Relaxed structures from a DFT study of the step O-SiHCl2* + H2O → O-SiHCl(OH)* + HCl (earlier: SiHCl3 binds at O-H and loses Cl as HCl) on amorphous SiO2 with 4.1 OH per nm²

They can include metastable forms, forms that only their symmetry keeps from distorting, and reference structures, such as a clean host or a free molecule. Many lattices were held, and may come from another functional. Learned potentials proposed many of the starting structures, and made any amorphous part.

A slab (1 Cl, 13 H, 61 O and 30 Si atoms), relaxed in r2SCAN+rVV10 with the first 34 atoms held:
105
Lattice="12.0481 0 0 -0.1842 12.0409 0 0 0 22" pbc="T T F"
H 6.495 8.504 4.75
H 5.891 4.253 4.939
H 1.397 2.37 4.971
H 11.44 11.547 4.986
O 0.269 11.59 5.368
O 0.771 2.226 5.683
O 8.161 3.645 5.842
H 10.634 4.226 5.962
Si 6.606 3.958 6.186
Si 6.571 8.685 6.199
Si 0.771 0.764 6.404
O 7.192 10.182 6.494
H 2.94 4.14 6.634
Si 9.444 3.98 6.777
O 7.549 7.546 6.842
O 5.076 8.57 6.836
O 5.941 2.668 6.898
O 2.237 0.405 6.96
O 6.488 5.182 7.231
O 9.145 0.083 7.454
O 11.695 0.874 7.534
O 9.067 5.368 7.56
O 3.884 10.753 7.625
O 9.703 2.679 7.701
Si 7.654 6.183 7.718
Si 7.948 10.878 7.75
Si 3.326 0.06 8.096
Si 10.2 1.178 8.051
Si 4.285 9.267 8.062
O 8.806 9.659 8.397
O 2.968 8.441 8.585
O 6.863 11.426 8.851
O 5.329 9.28 9.312
O 2.308 11.819 9.435
Si 3.009 4.298 8.082
O 2.998 5.893 8.219
O 4.473 1.165 8.413
Si 5.364 2.52 8.42
O 4.381 3.751 8.739
O 1.803 3.593 8.912
O 7.318 6.419 9.285
Si 2.849 7.024 9.333
O 6.53 2.638 9.561
O 10.359 1.092 9.651
Si 9.205 9.468 9.96
O 1.413 6.795 10.057
O 10.704 9.973 10.211
O 11.736 3.273 10.327
O 4.137 7.033 10.334
Si 1.305 3.314 10.432
O 9.057 3.18 10.534
O 9.004 7.956 10.461
Si 7.119 11.491 10.455
Si 7.62 2.438 10.749
Si 10.462 2.351 10.673
Si 7.655 7.083 10.715
Si 4.964 8.406 10.664
O 7.977 0.867 10.762
Si 2.018 0.287 10.89
O 8.199 10.368 10.854
O 1.961 1.919 10.974
O 0.338 11.788 11.105
O 6.414 8.008 11.24
O 1.701 4.572 11.409
Si 1.188 6.121 11.524
Si 11.469 10.539 11.514
O 5.885 11.341 11.491
O 3.978 9.269 11.604
O 7.93 6.044 11.915
O 0.308 9.293 12.029
O 2.771 11.634 12.019
O 11.724 6.147 12.127
O 10.729 1.786 12.159
O 7.151 2.745 12.273
O 1.988 7.156 12.503
O 10.405 11.151 12.599
Si 3.377 10.29 12.71
Si 1.197 8.46 13.109
Si 5.959 11.287 13.145
Si 10.315 0.609 13.183
H 8.01 10.392 13.265
O 8.751 0.835 13.503
Si 8.237 6.473 13.471
O 9.686 7.233 13.463
Si 7.438 1.813 13.593
Si 11.181 6.657 13.598
O 2.291 9.513 13.637
O 7.125 10.257 13.626
O 6.242 0.742 13.731
O 4.573 10.7 13.696
H 7.014 8.335 13.897
O 7.094 7.393 14.111
O 0.131 7.829 14.154
O 8.377 5.122 14.371
O 11.179 0.737 14.541
O 11.058 5.435 14.65
H 7.663 3.703 14.735
H 9.287 4.988 14.706
H 11.755 4.789 14.833
O 7.56 2.732 14.907
Cl 0.976 2.979 15.242
Si 11.384 1.818 15.734
H 9.221 2.611 15.681
O 10.151 2.844 15.876
H 11.726 1.104 16.965

A slab (1 Cl, 13 H, 61 O and 30 Si atoms), relaxed in rev-vdW-DF2 with the first 34 atoms held:
105
Lattice="12.0481 0 0 -0.1842 12.0409 0 0 0 22" pbc="T T F"
H 6.495 8.504 4.75
H 5.891 4.253 4.939
H 1.397 2.37 4.971
H 11.44 11.547 4.986
O 0.269 11.59 5.368
O 0.771 2.226 5.683
O 8.161 3.645 5.842
H 10.634 4.226 5.962
Si 6.606 3.958 6.186
Si 6.571 8.685 6.199
Si 0.771 0.764 6.404
O 7.192 10.182 6.494
H 2.94 4.14 6.634
Si 9.444 3.98 6.777
O 7.549 7.546 6.842
O 5.076 8.57 6.836
O 5.941 2.668 6.898
O 2.237 0.405 6.96
O 6.488 5.182 7.231
O 9.145 0.083 7.454
O 11.695 0.874 7.534
O 9.067 5.368 7.56
O 3.884 10.753 7.625
O 9.703 2.679 7.701
Si 7.654 6.183 7.718
Si 7.948 10.878 7.75
Si 3.326 0.06 8.096
Si 10.2 1.178 8.051
Si 4.285 9.267 8.062
O 8.806 9.659 8.397
O 2.968 8.441 8.585
O 6.863 11.426 8.851
O 5.329 9.28 9.312
O 2.308 11.819 9.435
Si 2.991 4.294 8.085
O 2.929 5.9 8.211
O 4.478 1.17 8.434
Si 5.366 2.536 8.437
O 4.383 3.783 8.761
O 1.789 3.556 8.912
O 7.309 6.403 9.3
Si 2.826 7.025 9.352
O 6.534 2.665 9.586
O 10.36 1.089 9.667
Si 9.22 9.455 9.966
O 1.39 6.824 10.109
O 10.731 9.967 10.211
O 4.142 7.003 10.338
O 11.737 3.292 10.361
Si 1.317 3.309 10.459
O 9.032 7.93 10.473
Si 7.119 11.486 10.47
O 9.059 3.204 10.579
Si 10.464 2.35 10.706
Si 7.663 7.065 10.738
Si 4.963 8.394 10.675
O 7.979 0.872 10.796
Si 7.613 2.453 10.793
Si 2.043 0.281 10.916
O 8.21 10.357 10.876
O 1.991 1.92 11.018
O 0.354 11.782 11.15
O 6.423 8.014 11.264
O 1.734 4.572 11.437
Si 11.481 10.518 11.545
O 5.882 11.328 11.523
Si 1.188 6.118 11.58
O 3.955 9.243 11.624
O 7.922 6.026 11.959
O 0.31 9.254 12.063
O 2.811 11.64 12.054
O 10.75 1.779 12.201
O 11.714 6.124 12.195
O 7.133 2.759 12.328
O 2.004 7.134 12.584
O 10.401 11.12 12.639
Si 3.389 10.275 12.754
Si 10.327 0.594 13.231
Si 1.198 8.448 13.181
Si 5.983 11.271 13.19
H 8.06 10.381 13.292
O 8.752 0.823 13.548
Si 8.203 6.485 13.528
O 9.664 7.254 13.524
Si 7.438 1.815 13.654
Si 11.162 6.651 13.671
O 2.288 9.525 13.707
O 7.17 10.242 13.669
O 6.232 0.735 13.793
O 4.602 10.651 13.753
H 7.003 8.375 13.954
O 7.041 7.413 14.152
O 0.124 7.823 14.242
O 8.347 5.138 14.457
O 11.197 0.709 14.6
O 11.013 5.422 14.735
H 7.677 3.718 14.809
H 9.277 5.024 14.787
H 11.718 4.765 14.916
O 7.586 2.732 14.981
Cl 0.974 2.999 15.274
Si 11.42 1.776 15.823
H 9.227 2.568 15.788
O 10.157 2.763 16.067
H 11.85 1.038 17.024

A slab (1 Cl, 13 H, 61 O and 30 Si atoms), relaxed in PBEsol with the first 34 atoms held:
105
Lattice="12.0481 0 0 -0.1842 12.0409 0 0 0 22" pbc="T T F"
H 6.495 8.504 4.75
H 5.891 4.253 4.939
H 1.397 2.37 4.971
H 11.44 11.547 4.986
O 0.269 11.59 5.368
O 0.771 2.226 5.683
O 8.161 3.645 5.842
H 10.634 4.226 5.962
Si 6.606 3.958 6.186
Si 6.571 8.685 6.199
Si 0.771 0.764 6.404
O 7.192 10.182 6.494
H 2.94 4.14 6.634
Si 9.444 3.98 6.777
O 7.549 7.546 6.842
O 5.076 8.57 6.836
O 5.941 2.668 6.898
O 2.237 0.405 6.96
O 6.488 5.182 7.231
O 9.145 0.083 7.454
O 11.695 0.874 7.534
O 9.067 5.368 7.56
O 3.884 10.753 7.625
O 9.703 2.679 7.701
Si 7.654 6.183 7.718
Si 7.948 10.878 7.75
Si 3.326 0.06 8.096
Si 10.2 1.178 8.051
Si 4.285 9.267 8.062
O 8.806 9.659 8.397
O 2.968 8.441 8.585
O 6.863 11.426 8.851
O 5.329 9.28 9.312
O 2.308 11.819 9.435
Si 2.998 4.294 8.093
O 2.953 5.9 8.215
O 4.475 1.169 8.416
Si 5.363 2.532 8.428
O 4.386 3.775 8.761
O 1.794 3.57 8.92
O 7.319 6.4 9.298
Si 2.834 7.024 9.352
O 6.532 2.645 9.572
O 10.37 1.089 9.661
Si 9.206 9.463 9.971
O 1.395 6.809 10.096
O 10.711 9.969 10.244
O 4.136 7.013 10.346
O 11.736 3.293 10.358
Si 1.314 3.309 10.458
O 9.024 7.937 10.463
Si 7.118 11.487 10.468
O 9.059 3.198 10.556
Si 10.463 2.35 10.693
Si 7.662 7.074 10.732
Si 4.961 8.398 10.67
O 7.997 0.865 10.774
Si 7.621 2.439 10.766
Si 2.03 0.276 10.909
O 8.192 10.351 10.881
O 1.972 1.912 11.009
O 0.348 11.768 11.141
O 6.416 8.006 11.254
O 1.738 4.566 11.436
O 5.882 11.358 11.524
Si 1.205 6.113 11.571
O 3.979 9.256 11.631
Si 11.467 10.524 11.569
O 7.935 6.047 11.957
O 2.794 11.633 12.043
O 0.281 9.258 12.101
O 10.739 1.79 12.189
O 11.742 6.107 12.201
O 7.127 2.754 12.288
O 2.02 7.144 12.554
Si 3.387 10.281 12.746
O 10.414 11.148 12.67
Si 10.321 0.625 13.235
Si 1.205 8.438 13.173
Si 5.967 11.303 13.187
H 8.042 10.459 13.352
O 8.737 0.822 13.526
Si 8.234 6.515 13.515
O 9.707 7.251 13.509
Si 7.438 1.83 13.619
Si 11.192 6.631 13.672
O 2.297 9.513 13.693
O 7.141 10.267 13.676
O 4.582 10.694 13.748
O 6.226 0.765 13.795
H 7.056 8.432 13.924
O 7.102 7.47 14.139
O 0.166 7.784 14.251
O 8.365 5.169 14.448
O 11.162 0.788 14.609
H 7.738 3.783 14.712
O 10.997 5.405 14.73
H 9.31 5.066 14.765
O 7.612 2.789 14.911
H 11.683 4.742 14.981
Cl 0.821 3.053 15.586
H 9.061 2.592 15.741
Si 11.258 1.772 15.916
O 9.968 2.706 16.152
H 11.633 0.954 17.089
